Relaxed structures from a DFT study of these cases:
- bis(ethylcyclopentadienyl)ruthenium adsorbed on a full inhibitor layer of ethanol (bound by EtOH → C2H5O* + ½ H2; 4.7 per nm²) on bare Cu(111)
- the reaction Ru(EtCp)2 → C14H17Ru* + H* (by C-H scission; Ru(EtCp)2 = bis(ethylcyclopentadienyl)ruthenium) at a full inhibitor layer of ethanol (bound by EtOH → C2H5O* + ½ H2; 4.7 per nm²) on bare Cu(111)
- the reaction [C2H5O]* + Ru(EtCp)2 → EtCp* + [C2H5O]Ru(EtCp) (Ru(EtCp)2 = bis(ethylcyclopentadienyl)ruthenium) at a full inhibitor layer of ethanol (bound by EtOH → C2H5O* + ½ H2; 4.7 per nm²) on bare Cu(111)
- bis(ethylcyclopentadienyl)ruthenium adsorbed on a full inhibitor layer of ethanol (bound by EtOH → C2H5O* + ½ H2; 4.7 per nm²), less one molecule per cell, on bare Cu(111)
- the reaction Ru(EtCp)2 → C14H17Ru* + H* (by C-H scission; Ru(EtCp)2 = bis(ethylcyclopentadienyl)ruthenium) at a full inhibitor layer of ethanol (bound by EtOH → C2H5O* + ½ H2; 4.7 per nm²), less one molecule per cell, on bare Cu(111)
- the reaction [C2H5O]* + Ru(EtCp)2 → EtCp* + [C2H5O]Ru(EtCp) (Ru(EtCp)2 = bis(ethylcyclopentadienyl)ruthenium) at a full inhibitor layer of ethanol (bound by EtOH → C2H5O* + ½ H2; 4.7 per nm²), less one molecule per cell, on bare Cu(111)

They can include metastable forms and reference structures, such as a clean host or a free molecule. Learned potentials proposed many of the starting structures, and made any amorphous part.

A slab (C28Cu108H53O7Ru), relaxed in r2SCAN+rVV10 with the first 54 atoms held:
197
Lattice="13.0813 0 0 -6.5407 11.3288 0 0 0 30" pbc="T T F"
Cu 2.907 0 6
Cu 7.267 0 6
Cu 11.628 0 6
Cu 0.727 1.259 6
Cu 5.087 1.259 6
Cu 9.448 1.259 6
Cu -1.454 2.518 6
Cu 2.907 2.518 6
Cu 7.267 2.518 6
Cu 0.727 3.776 6
Cu 5.087 3.776 6
Cu 9.448 3.776 6
Cu -1.454 5.035 6
Cu 2.907 5.035 6
Cu 7.267 5.035 6
Cu -3.634 6.294 6
Cu 0.727 6.294 6
Cu 5.087 6.294 6
Cu -1.454 7.553 6
Cu 2.907 7.553 6
Cu 7.267 7.553 6
Cu -3.634 8.811 6
Cu 0.727 8.811 6
Cu 5.087 8.811 6
Cu -5.814 10.07 6
Cu -1.453 10.07 6
Cu 2.907 10.07 6
Cu 1.454 0 8.056
Cu 5.814 0 8.056
Cu 10.174 0 8.056
Cu -0.727 1.259 8.056
Cu 3.634 1.259 8.056
Cu 7.994 1.259 8.056
Cu 1.454 2.518 8.056
Cu 5.814 2.518 8.056
Cu 10.174 2.518 8.056
Cu -0.727 3.776 8.056
Cu 3.634 3.776 8.056
Cu 7.994 3.776 8.056
Cu -2.907 5.035 8.056
Cu 1.454 5.035 8.056
Cu 5.814 5.035 8.056
Cu -0.727 6.294 8.056
Cu 3.634 6.294 8.056
Cu 7.994 6.294 8.056
Cu -2.907 7.553 8.056
Cu 1.454 7.553 8.056
Cu 5.814 7.553 8.056
Cu -5.087 8.811 8.056
Cu -0.727 8.811 8.056
Cu 3.634 8.811 8.056
Cu -2.907 10.07 8.056
Cu 1.454 10.07 8.056
Cu 5.814 10.07 8.056
Cu 2.184 1.235 10.083
Cu 6.518 1.249 10.084
Cu 10.904 1.255 10.116
Cu -0.021 2.53 10.132
Cu 4.346 2.491 10.078
Cu 8.735 2.509 10.081
Cu 2.17 3.748 10.104
Cu -2.187 3.788 10.145
Cu 6.547 3.78 10.084
Cu -0.017 5.018 10.134
Cu 4.345 5.033 10.102
Cu 8.714 5.012 10.083
Cu -2.181 6.283 10.108
Cu 2.159 6.284 10.095
Cu 6.537 6.285 10.09
Cu -0.01 7.53 10.143
Cu 4.352 7.536 10.135
Cu 8.716 7.556 10.117
Cu -2.186 8.78 10.101
Cu 2.178 8.797 10.082
Cu 6.528 8.795 10.098
Cu -0.011 10.042 10.088
Cu -4.367 10.066 10.149
Cu 4.345 10.054 10.114
Cu -2.183 11.308 10.109
Cu 2.195 11.318 10.109
Cu 6.524 11.307 10.076
Cu 7.249 0.011 12.077
Cu 11.598 0.03 12.122
Cu 9.382 1.213 12.141
Cu 0.714 1.251 12.059
Cu 2.914 2.513 12.119
Cu 7.228 2.494 12.07
Cu 5.097 3.752 12.061
Cu 2.951 5.007 12.102
Cu 9.426 6.266 12.102
Cu 2.916 7.505 12.144
Cu 7.293 7.583 12.121
Cu 0.712 8.812 12.123
Cu 5.043 8.755 12.141
Cu -1.41 10.076 12.11
Cu 5.149 1.245 12.174
Cu -1.4 2.523 12.184
Cu 0.729 3.7 12.201
Cu 9.391 3.788 12.178
Cu 7.242 4.993 12.186
Cu 5.043 6.239 12.171
Cu 0.716 6.309 12.162
Cu -1.457 7.501 12.213
Cu -3.661 8.789 12.183
Cu -5.784 10.074 12.154
Cu 2.878 10.097 12.161
Cu -3.678 11.294 12.165
Cu -1.482 5.081 12.261
H 8.697 5.027 13.052
O 3.648 1.242 13.535
O 10.162 2.422 13.517
O 1.523 5.009 13.529
O 6.453 6.495 13.547
O 2.16 8.759 13.548
O 5.776 10.07 13.493
O -2.177 8.94 13.552
C -1.457 5.597 14.226
H -0.707 6.366 14.447
H -1.002 4.645 14.518
H -3.263 6.711 14.591
H 7.918 1.65 14.707
H 0.964 0.319 14.793
H 12.45 1.069 14.842
H 5.06 3.137 14.79
H 3.074 4.45 14.757
C 2.082 4.916 14.839
C 3.624 1.53 14.931
C 9.934 2.347 14.919
H 8.053 3.402 14.876
H 9.661 5.02 14.924
C 1.884 8.762 14.94
C -2.11 9.302 14.929
C 5.875 10.243 14.9
H 0.714 10.562 14.859
C -2.724 5.854 15.026
C 6.606 6.415 14.952
H -4.119 10.049 14.98
H -1.618 10.28 15.012
H 2.751 2.152 15.144
H 1.039 8.085 15.134
C -0.032 0.246 15.241
H 5.755 1.569 15.212
C 8.457 2.448 15.227
H 6.976 5.414 15.218
H 2.235 5.931 15.224
H 10.33 1.391 15.289
H 0.894 3.188 15.29
H 7.372 7.136 15.266
H 4.9 7.657 15.34
H 6.474 9.421 15.313
H 4.868 10.175 15.334
H 2.416 10.82 15.26
C 4.894 2.222 15.371
H 10.492 3.15 15.415
H 4.564 5.923 15.394
C 1.562 10.158 15.422
H 3.498 0.595 15.485
H -3.963 8.382 15.547
H 2.756 8.363 15.476
H -1.485 8.572 15.454
C -3.487 9.363 15.55
C 5.295 6.689 15.655
C 1.224 4.107 15.785
H 0.341 4.65 16.119
H 0.063 0.368 16.324
H 8.259 2.362 16.298
H 4.845 2.485 16.432
C -2.559 6.155 16.489
H 1.309 10.161 16.486
H -3.431 9.706 16.587
H 1.808 3.827 16.667
H 5.425 6.697 16.741
H -0.438 6.826 16.753
H -0.85 2.626 16.883
H 8.435 5.812 17.213
C -1.425 6.697 17.174
C 9.436 6.159 17.426
H 9.74 2.3 17.865
C -1.198 2.947 17.851
Ru -2.061 4.913 18.266
C 10.565 2.779 18.37
C -1.815 7.057 18.502
C -3.197 6.726 18.655
C -0.419 3.608 18.848
H 0.621 3.882 18.766
H -1.18 7.5 19.253
H -3.795 6.885 19.54
C 10.516 3.328 19.691
H 8.426 3.43 20.016
C -1.259 3.84 19.979
C 9.334 3.279 20.608
H -0.96 4.326 20.895
H 9.26 2.267 21.025
H 9.501 5.3 21.365
C 9.387 4.286 21.749
H 8.477 4.244 22.348
H 10.229 4.085 22.414

A slab (C28Cu108H53O7Ru), relaxed in r2SCAN+rVV10 with the first 54 atoms held:
197
Lattice="13.0813 0 0 -6.5407 11.3288 0 0 0 30" pbc="T T F"
Cu 2.907 0 6
Cu 7.267 0 6
Cu 11.628 0 6
Cu 0.727 1.259 6
Cu 5.087 1.259 6
Cu 9.448 1.259 6
Cu -1.454 2.518 6
Cu 2.907 2.518 6
Cu 7.267 2.518 6
Cu 0.727 3.776 6
Cu 5.087 3.776 6
Cu 9.448 3.776 6
Cu -1.454 5.035 6
Cu 2.907 5.035 6
Cu 7.267 5.035 6
Cu -3.634 6.294 6
Cu 0.727 6.294 6
Cu 5.087 6.294 6
Cu -1.454 7.553 6
Cu 2.907 7.553 6
Cu 7.267 7.553 6
Cu -3.634 8.811 6
Cu 0.727 8.811 6
Cu 5.087 8.811 6
Cu -5.814 10.07 6
Cu -1.453 10.07 6
Cu 2.907 10.07 6
Cu 1.454 0 8.056
Cu 5.814 0 8.056
Cu 10.174 0 8.056
Cu -0.727 1.259 8.056
Cu 3.634 1.259 8.056
Cu 7.994 1.259 8.056
Cu 1.454 2.518 8.056
Cu 5.814 2.518 8.056
Cu 10.174 2.518 8.056
Cu -0.727 3.776 8.056
Cu 3.634 3.776 8.056
Cu 7.994 3.776 8.056
Cu -2.907 5.035 8.056
Cu 1.454 5.035 8.056
Cu 5.814 5.035 8.056
Cu -0.727 6.294 8.056
Cu 3.634 6.294 8.056
Cu 7.994 6.294 8.056
Cu -2.907 7.553 8.056
Cu 1.454 7.553 8.056
Cu 5.814 7.553 8.056
Cu -5.087 8.811 8.056
Cu -0.727 8.811 8.056
Cu 3.634 8.811 8.056
Cu -2.907 10.07 8.056
Cu 1.454 10.07 8.056
Cu 5.814 10.07 8.056
Cu 2.194 1.238 10.115
Cu 6.517 1.238 10.076
Cu 10.901 1.251 10.109
Cu -0.022 2.529 10.121
Cu 4.347 2.495 10.09
Cu 8.729 2.511 10.09
Cu 2.186 3.754 10.097
Cu 6.525 3.771 10.083
Cu 10.879 3.769 10.114
Cu 0.017 5.029 10.106
Cu 4.357 5.034 10.137
Cu 8.723 5.004 10.055
Cu -2.195 6.293 10.071
Cu 2.152 6.28 10.133
Cu 6.538 6.285 10.093
Cu 0.009 7.532 10.132
Cu 4.357 7.54 10.127
Cu 8.699 7.55 10.126
Cu -2.181 8.787 10.116
Cu 2.174 8.796 10.084
Cu 6.529 8.791 10.119
Cu -0.019 10.032 10.116
Cu 4.344 10.048 10.112
Cu -4.373 10.062 10.112
Cu -2.181 11.311 10.118
Cu 2.194 11.322 10.112
Cu 6.531 11.308 10.073
Cu 7.253 0.008 12.092
Cu 11.595 0.052 12.098
Cu 0.728 1.258 12.076
Cu 7.26 2.479 12.053
Cu 5.112 3.771 12.126
Cu -1.462 5.027 12.06
Cu 2.958 5.027 12.124
Cu 7.28 4.967 12.094
Cu 9.423 6.256 12.098
Cu 2.91 7.499 12.118
Cu -3.655 8.724 12.131
Cu -5.786 10.073 12.132
Cu 2.865 0.02 12.16
Cu 5.129 1.229 12.173
Cu 9.386 1.218 12.161
Cu -1.394 2.528 12.176
Cu 2.888 2.481 12.154
Cu 0.721 3.717 12.168
Cu 9.412 3.813 12.221
Cu 5.097 6.25 12.193
Cu -1.46 7.486 12.167
Cu 7.287 7.521 12.176
Cu 0.697 8.825 12.153
Cu 5.033 8.779 12.155
Cu -1.392 10.071 12.167
Cu 2.875 10.099 12.154
Cu 0.633 6.317 12.296
H 8.66 5.113 13.109
O 10.199 2.439 13.531
O 1.574 4.926 13.541
O 2.228 8.728 13.532
O -2.918 10.015 13.485
O 5.772 10.131 13.467
O 4.465 2.519 13.581
O 6.098 7.096 13.698
C -0.839 6.91 14.053
H -2.42 5.435 14.347
H -1.348 7.854 14.305
H 0.185 7.063 14.414
H 6.602 5.311 14.625
H 2.242 2.644 14.717
H -0.401 1.06 14.846
H 6.013 3.2 14.751
H -0.835 4.891 14.829
C -1.494 5.764 14.837
H -4.981 8.991 14.818
H 7.978 1.823 14.861
C 10.056 2.367 14.944
C 4.997 2.806 14.871
C 1.799 4.738 14.933
C 6.451 6.374 14.868
H -3.654 7.83 14.884
C 2.297 8.707 14.949
C -3.033 9.89 14.901
C 5.689 10.293 14.873
H 1.017 0.028 15.036
H 8.27 3.559 15.022
H 0.562 3 15.133
H 4.636 10.44 15.147
H 2.819 5.062 15.168
H 3.351 8.708 15.249
H 0.51 9.87 15.233
H 1.996 10.825 15.164
C -0.03 0.15 15.326
H 5.552 0.767 15.251
H 10.409 1.384 15.282
C 8.612 2.573 15.345
C 1.598 3.292 15.319
H 4.397 3.6 15.333
H 7.408 6.75 15.251
H 1.865 7.765 15.314
C -4.003 8.793 15.266
H 6.032 9.367 15.349
H -2.041 9.686 15.325
H -3.368 10.848 15.308
H 10.697 3.129 15.411
H 1.114 5.38 15.505
H 4.409 6.213 15.509
C 1.562 9.891 15.535
C 5.029 1.583 15.757
C 5.376 6.502 15.927
H 4.019 1.251 16
C -1.869 6.167 16.24
H 5.292 7.53 16.285
H -0.082 0.275 16.412
H 8.483 2.493 16.427
H 1.826 3.126 16.375
H -4.112 8.71 16.351
H 9.218 5.193 16.497
H 1.614 9.889 16.627
H 5.552 1.805 16.691
H 5.596 5.856 16.781
C -3.099 5.844 16.899
H -0.225 7.557 16.857
C -1.176 7.098 17.08
H -0.364 2.698 17.193
H 10.276 1.91 17.76
C -0.494 3.273 18.097
C -3.166 6.568 18.127
H 1.384 4.494 18.227
Ru -1.448 5.237 18.197
C -1.974 7.348 18.238
H 8.728 3.711 18.606
C 0.429 4.216 18.643
C 10.304 2.244 18.801
H 9.102 6.548 18.836
C -1.63 3.19 18.962
H -1.724 8.015 19.049
H 8.155 2.092 19.053
C 8.952 2.823 19.2
H 10.505 1.348 19.401
C -0.133 4.722 19.854
C -1.399 4.092 20.049
H 8.941 3.117 20.251
H 0.323 5.447 20.51
H -2.063 4.263 20.882

A slab (C14Cu108H35O7), relaxed in r2SCAN+rVV10 with the first 54 atoms held:
164
Lattice="13.0813 0 0 -6.5407 11.3288 0 0 0 25" pbc="T T F"
Cu 2.907 0 6
Cu 7.267 0 6
Cu 11.628 0 6
Cu 0.727 1.259 6
Cu 5.087 1.259 6
Cu 9.448 1.259 6
Cu -1.454 2.518 6
Cu 2.907 2.518 6
Cu 7.267 2.518 6
Cu 0.727 3.776 6
Cu 5.087 3.776 6
Cu 9.448 3.776 6
Cu -1.454 5.035 6
Cu 2.907 5.035 6
Cu 7.267 5.035 6
Cu -3.634 6.294 6
Cu 0.727 6.294 6
Cu 5.087 6.294 6
Cu -1.454 7.553 6
Cu 2.907 7.553 6
Cu 7.267 7.553 6
Cu -3.634 8.811 6
Cu 0.727 8.811 6
Cu 5.087 8.811 6
Cu -5.814 10.07 6
Cu -1.453 10.07 6
Cu 2.907 10.07 6
Cu 1.454 0 8.056
Cu 5.814 0 8.056
Cu 10.174 0 8.056
Cu -0.727 1.259 8.056
Cu 3.634 1.259 8.056
Cu 7.994 1.259 8.056
Cu 1.454 2.518 8.056
Cu 5.814 2.518 8.056
Cu 10.174 2.518 8.056
Cu -0.727 3.776 8.056
Cu 3.634 3.776 8.056
Cu 7.994 3.776 8.056
Cu -2.907 5.035 8.056
Cu 1.454 5.035 8.056
Cu 5.814 5.035 8.056
Cu -0.727 6.294 8.056
Cu 3.634 6.294 8.056
Cu 7.994 6.294 8.056
Cu -2.907 7.553 8.056
Cu 1.454 7.553 8.056
Cu 5.814 7.553 8.056
Cu -5.087 8.811 8.056
Cu -0.727 8.811 8.056
Cu 3.634 8.811 8.056
Cu -2.907 10.07 8.056
Cu 1.454 10.07 8.056
Cu 5.814 10.07 8.056
Cu 2.193 1.235 10.126
Cu 6.516 1.243 10.085
Cu 10.897 1.245 10.119
Cu -0.022 2.521 10.125
Cu 4.345 2.498 10.098
Cu 8.727 2.504 10.085
Cu 2.181 3.754 10.111
Cu 6.519 3.766 10.079
Cu 10.888 3.755 10.093
Cu 0.007 5.017 10.086
Cu 4.354 5.03 10.139
Cu 8.726 5.005 10.089
Cu -2.185 6.287 10.055
Cu 2.178 6.273 10.108
Cu 6.534 6.289 10.081
Cu 0.011 7.537 10.119
Cu 4.354 7.546 10.125
Cu 8.702 7.553 10.126
Cu -2.196 8.81 10.082
Cu 2.17 8.798 10.086
Cu 6.53 8.786 10.119
Cu -0.021 10.035 10.12
Cu -4.37 10.063 10.125
Cu 4.346 10.05 10.116
Cu -2.184 11.316 10.134
Cu 2.187 11.323 10.113
Cu 6.526 11.304 10.076
Cu 7.233 0.003 12.093
Cu 11.59 0.051 12.123
Cu 0.718 1.254 12.083
Cu 7.263 2.5 12.067
Cu 5.132 3.793 12.135
Cu -1.482 5.045 12.068
Cu 7.292 4.982 12.07
Cu -3.612 6.255 12.097
Cu 0.657 6.303 12.146
Cu -1.472 7.51 12.081
Cu 2.904 7.506 12.122
Cu -3.641 8.725 12.14
Cu -5.784 10.058 12.124
Cu 2.87 10.1 12.14
Cu 2.867 0.004 12.201
Cu 5.124 1.229 12.182
Cu 9.371 1.212 12.173
Cu -1.412 2.526 12.173
Cu 2.859 2.473 12.173
Cu 0.697 3.724 12.163
Cu 9.418 3.822 12.176
Cu 2.957 5.027 12.156
Cu 5.089 6.261 12.167
Cu 7.33 7.482 12.178
Cu 0.663 8.789 12.185
Cu 5.043 8.77 12.158
Cu -1.417 10.051 12.181
O 10.149 2.492 13.508
O 4.368 2.582 13.524
O 1.445 5.044 13.508
O 2.211 8.779 13.515
O 5.798 10.113 13.465
O -2.907 9.932 13.553
O 6.095 7.096 13.668
H 6.636 5.31 14.574
H -3.356 7.46 14.686
C 6.327 6.336 14.841
C 10.067 2.53 14.927
C 4.571 2.795 14.914
H -0.002 3.279 14.928
C 1.202 5.055 14.912
C 2.144 8.827 14.932
C -2.774 9.532 14.918
C 5.859 10.166 14.882
H -5.264 11.053 14.928
H -0.048 0.892 14.965
H 8.002 1.915 15.003
H 8.249 3.669 15.005
H -4.697 8.577 14.973
H 0.744 10.462 15.001
H 5.602 3.138 15.073
H 0.352 5.723 15.113
H 4.246 5.904 15.085
H -1.721 9.284 15.108
H 2.441 10.952 15.055
H 1.718 2.979 15.181
H 3.9 3.596 15.247
C -3.661 8.351 15.244
H 6.173 9.18 15.245
H 4.991 0.74 15.325
H 10.484 1.595 15.325
H 10.692 3.357 15.288
H 1.428 8.069 15.275
H 3.127 8.563 15.337
H 4.85 10.361 15.27
C -6.262 11.245 15.335
C 8.638 2.721 15.384
C 0.898 3.662 15.417
H 2.08 5.473 15.42
H 7.157 6.781 15.406
C 1.727 10.201 15.406
H 3.288 1.184 15.505
H -3.035 10.378 15.558
C 4.314 1.521 15.677
C 5.074 6.289 15.687
H 4.804 7.289 16.034
H -3.621 8.124 16.314
H -6.196 11.287 16.426
H 8.578 2.728 16.476
H 0.739 3.661 16.499
H 1.682 10.24 16.498
H 5.21 5.643 16.559
H 4.464 1.66 16.752

A slab (C14Cu108H35O7), relaxed in r2SCAN+rVV10 with the first 54 atoms held:
164
Lattice="13.0813 0 0 -6.5407 11.3288 0 0 0 25" pbc="T T F"
Cu 2.907 0 6
Cu 7.267 0 6
Cu 11.628 0 6
Cu 0.727 1.259 6
Cu 5.087 1.259 6
Cu 9.448 1.259 6
Cu -1.454 2.518 6
Cu 2.907 2.518 6
Cu 7.267 2.518 6
Cu 0.727 3.776 6
Cu 5.087 3.776 6
Cu 9.448 3.776 6
Cu -1.454 5.035 6
Cu 2.907 5.035 6
Cu 7.267 5.035 6
Cu -3.634 6.294 6
Cu 0.727 6.294 6
Cu 5.087 6.294 6
Cu -1.454 7.553 6
Cu 2.907 7.553 6
Cu 7.267 7.553 6
Cu -3.634 8.811 6
Cu 0.727 8.811 6
Cu 5.087 8.811 6
Cu -5.814 10.07 6
Cu -1.453 10.07 6
Cu 2.907 10.07 6
Cu 1.454 0 8.056
Cu 5.814 0 8.056
Cu 10.174 0 8.056
Cu -0.727 1.259 8.056
Cu 3.634 1.259 8.056
Cu 7.994 1.259 8.056
Cu 1.454 2.518 8.056
Cu 5.814 2.518 8.056
Cu 10.174 2.518 8.056
Cu -0.727 3.776 8.056
Cu 3.634 3.776 8.056
Cu 7.994 3.776 8.056
Cu -2.907 5.035 8.056
Cu 1.454 5.035 8.056
Cu 5.814 5.035 8.056
Cu -0.727 6.294 8.056
Cu 3.634 6.294 8.056
Cu 7.994 6.294 8.056
Cu -2.907 7.553 8.056
Cu 1.454 7.553 8.056
Cu 5.814 7.553 8.056
Cu -5.087 8.811 8.056
Cu -0.727 8.811 8.056
Cu 3.634 8.811 8.056
Cu -2.907 10.07 8.056
Cu 1.454 10.07 8.056
Cu 5.814 10.07 8.056
Cu 2.159 1.238 10.103
Cu 6.52 1.249 10.081
Cu 10.905 1.245 10.119
Cu -0.008 2.505 10.131
Cu 4.361 2.492 10.08
Cu 8.722 2.512 10.079
Cu 2.169 3.78 10.074
Cu 6.544 3.776 10.086
Cu 10.896 3.769 10.088
Cu -0.015 5.025 10.116
Cu 4.342 5.032 10.119
Cu 8.712 5.024 10.142
Cu -2.189 6.288 10.114
Cu 2.176 6.291 10.137
Cu 6.536 6.276 10.089
Cu -0.014 7.522 10.128
Cu 4.357 7.54 10.131
Cu 8.707 7.535 10.098
Cu -2.183 8.807 10.103
Cu 2.188 8.791 10.078
Cu 6.53 8.794 10.135
Cu -4.364 10.065 10.119
Cu -0.02 10.061 10.089
Cu 4.368 10.061 10.109
Cu -2.189 11.313 10.099
Cu 2.175 11.3 10.078
Cu 6.522 11.317 10.087
Cu 7.286 -0.001 12.089
Cu 9.405 1.226 12.097
Cu 2.918 2.511 12.067
Cu 7.258 2.481 12.102
Cu 0.712 3.698 12.124
Cu 5.078 3.717 12.096
Cu -1.461 5.054 12.134
Cu 5.055 6.245 12.145
Cu 9.403 6.235 12.14
Cu 7.249 7.566 12.148
Cu -3.675 8.844 12.103
Cu 0.718 8.821 12.081
Cu 7.275 10.041 12.133
Cu 2.866 10.096 12.113
Cu 2.897 0.019 12.151
Cu 11.577 0.019 12.181
Cu 0.748 1.271 12.17
Cu 5.115 1.279 12.162
Cu 11.603 2.48 12.15
Cu 9.392 3.713 12.154
Cu 7.253 4.942 12.174
Cu 2.962 5.004 12.173
Cu 0.689 6.346 12.192
Cu 2.868 7.534 12.179
Cu -1.405 7.574 12.174
Cu 5.104 8.829 12.174
Cu -1.394 10.061 12.164
O 10.891 3.763 13.545
O 1.414 4.967 13.479
O 6.542 6.263 13.53
O -2.951 7.587 13.48
O -6.464 11.281 13.549
O 3.623 8.839 13.57
O -2.183 11.311 13.567
H 3.252 10.496 14.741
H 6.598 0.902 14.774
H 8.521 3.923 14.824
C 3.242 9.399 14.827
H 1.619 0.119 14.898
C 4.527 0.325 14.936
C 10.626 3.518 14.919
C 1.45 4.83 14.892
H 4.643 4.965 14.898
C 6.426 6.172 14.944
C -2.938 7.928 14.863
C -5.994 11.215 14.89
H 6.137 4.034 15.021
H -0.803 8.018 15.01
H -3.071 9.012 14.953
H 2.206 9.104 15.036
H 4.16 1.35 15.088
H 10.481 2.44 15.058
H 2.116 3.994 15.144
H 2.898 6.391 15.111
H 0.443 4.572 15.244
H 9.521 5.337 15.183
H -0.195 10.529 15.181
H 1.227 6.923 15.313
H 5.942 7.084 15.306
H 6.977 10.184 15.251
C 5.976 0.214 15.356
H -0.082 1.871 15.395
C 9.399 4.271 15.378
C 5.637 4.948 15.355
H 7.433 6.133 15.374
H -1.479 6.43 15.392
H -3.795 7.453 15.354
H -1.579 3.813 15.51
C 1.928 6.114 15.529
C -1.634 7.507 15.503
H -2.636 10.989 15.55
H 5.187 9.246 15.723
H 11.803 0.617 15.758
C -0.211 0.852 15.767
C 4.156 8.975 15.953
H 4.107 7.899 16.121
H 6.092 0.453 16.416
H 9.222 4.123 16.446
H 5.523 4.909 16.442
H 2.026 6.01 16.613
H -1.621 7.758 16.567
H 0.147 0.807 16.799
H 3.868 9.479 16.879

A slab (C19Cu108H39O6), relaxed in r2SCAN+rVV10 with the first 54 atoms held:
172
Lattice="13.0813 0 0 -6.5407 11.3288 0 0 0 30" pbc="T T F"
Cu 2.907 0 6
Cu 7.267 0 6
Cu 11.628 0 6
Cu 0.727 1.259 6
Cu 5.087 1.259 6
Cu 9.448 1.259 6
Cu -1.454 2.518 6
Cu 2.907 2.518 6
Cu 7.267 2.518 6
Cu 0.727 3.776 6
Cu 5.087 3.776 6
Cu 9.448 3.776 6
Cu -1.454 5.035 6
Cu 2.907 5.035 6
Cu 7.267 5.035 6
Cu -3.634 6.294 6
Cu 0.727 6.294 6
Cu 5.087 6.294 6
Cu -1.454 7.553 6
Cu 2.907 7.553 6
Cu 7.267 7.553 6
Cu -3.634 8.811 6
Cu 0.727 8.811 6
Cu 5.087 8.811 6
Cu -5.814 10.07 6
Cu -1.453 10.07 6
Cu 2.907 10.07 6
Cu 1.454 0 8.056
Cu 5.814 0 8.056
Cu 10.174 0 8.056
Cu -0.727 1.259 8.056
Cu 3.634 1.259 8.056
Cu 7.994 1.259 8.056
Cu 1.454 2.518 8.056
Cu 5.814 2.518 8.056
Cu 10.174 2.518 8.056
Cu -0.727 3.776 8.056
Cu 3.634 3.776 8.056
Cu 7.994 3.776 8.056
Cu -2.907 5.035 8.056
Cu 1.454 5.035 8.056
Cu 5.814 5.035 8.056
Cu -0.727 6.294 8.056
Cu 3.634 6.294 8.056
Cu 7.994 6.294 8.056
Cu -2.907 7.553 8.056
Cu 1.454 7.553 8.056
Cu 5.814 7.553 8.056
Cu -5.087 8.811 8.056
Cu -0.727 8.811 8.056
Cu 3.634 8.811 8.056
Cu -2.907 10.07 8.056
Cu 1.454 10.07 8.056
Cu 5.814 10.07 8.056
Cu 2.171 1.239 10.082
Cu 6.524 1.22 10.121
Cu 10.891 1.251 10.076
Cu 4.365 2.485 10.082
Cu 8.722 2.497 10.091
Cu 2.164 3.775 10.082
Cu 6.542 3.775 10.082
Cu 10.879 3.752 10.078
Cu -0.001 5.02 10.079
Cu 4.331 5.034 10.099
Cu -2.207 6.294 10.081
Cu 2.173 6.285 10.125
Cu 6.537 6.283 10.088
Cu -0.02 7.526 10.12
Cu 4.351 7.539 10.108
Cu 8.703 7.54 10.117
Cu -2.185 8.812 10.112
Cu 2.176 8.797 10.084
Cu 4.354 10.043 10.07
Cu -4.355 10.056 10.125
Cu -0.01 10.077 10.099
Cu -6.528 11.311 10.082
Cu -2.188 11.322 10.143
Cu 2.178 11.313 10.142
Cu -0.006 2.504 10.157
Cu 8.711 5.023 10.168
Cu 6.54 8.802 10.161
Cu 2.916 2.519 12.046
Cu -1.473 5.012 12.026
Cu 5.096 11.314 12.024
Cu 2.938 0.019 12.144
Cu 9.45 1.201 12.146
Cu 7.246 2.505 12.057
Cu 5.069 3.745 12.065
Cu 5.039 6.253 12.099
Cu -1.411 7.53 12.138
Cu 2.858 7.507 12.148
Cu -3.666 8.826 12.136
Cu 0.707 8.803 12.067
Cu 2.911 10.065 12.125
Cu 0.705 1.274 12.157
Cu 5.071 1.299 12.237
Cu -1.43 2.507 12.151
Cu 0.694 3.735 12.164
Cu 9.416 3.783 12.183
Cu 2.939 4.994 12.175
Cu 7.247 4.973 12.195
Cu 9.424 6.232 12.177
Cu 0.681 6.313 12.157
Cu 7.252 7.546 12.183
Cu 5.12 8.817 12.154
Cu 7.242 10.032 12.203
Cu -1.445 10.085 12.166
Cu 0.78 11.314 12.205
O 1.407 5.033 13.549
O -2.867 7.556 13.515
O 3.634 8.778 13.545
O 1.501 0.04 13.579
O 10.187 2.445 13.56
O 6.385 6.248 13.584
C -0.157 10.227 14.32
C -1.503 10.691 14.309
C 7.239 0.035 14.439
C 5.074 0.792 14.444
H 0.155 9.193 14.417
H -2.382 10.082 14.468
H 8.3 0.003 14.649
C 6.425 1.197 14.559
H 7.876 2.766 14.576
H 6.221 3.314 14.65
H 4.225 1.413 14.696
H 3.921 6.141 14.683
H 4.576 10.991 14.714
H 2.268 2.339 14.753
H 4.629 4.537 14.808
H 0.52 2.195 14.857
H -1.852 4.456 14.919
H -0.012 6.859 14.917
C -2.795 7.554 14.935
C 3.673 9.047 14.938
H 5.725 9.668 14.942
C 1.548 0.312 14.972
C 6.899 2.54 15.015
C 10.438 2.466 14.955
C 1.217 5.103 14.954
C 6.055 6.167 14.961
H 1.716 7.192 15.091
H 11.398 1.971 15.158
H 0.391 4.439 15.236
C 4.689 5.557 15.199
H 8.177 7.376 15.197
H -4.334 9.04 15.171
C 1.458 1.795 15.251
H 9.502 4.378 15.28
H -2.569 6.539 15.277
H -1.964 8.195 15.256
H 2.69 9.413 15.262
C 4.752 10.056 15.259
C 0.911 6.518 15.393
H 6.074 7.178 15.39
H -4.063 11.236 15.391
H 9.663 1.888 15.475
C 10.465 3.891 15.462
H 2.119 4.729 15.454
H 6.827 5.58 15.479
C -4.101 8.032 15.524
H 3.864 8.114 15.482
H -5.823 11.12 15.464
H 1.508 1.998 16.325
H 4.46 5.537 16.269
H 4.787 10.274 16.33
C 6.988 2.613 16.543
H 10.688 3.933 16.532
H 0.789 6.576 16.478
H -4.068 8.04 16.616
H 7.654 1.841 16.935
H 7.368 3.586 16.865
H 6.004 2.463 16.993
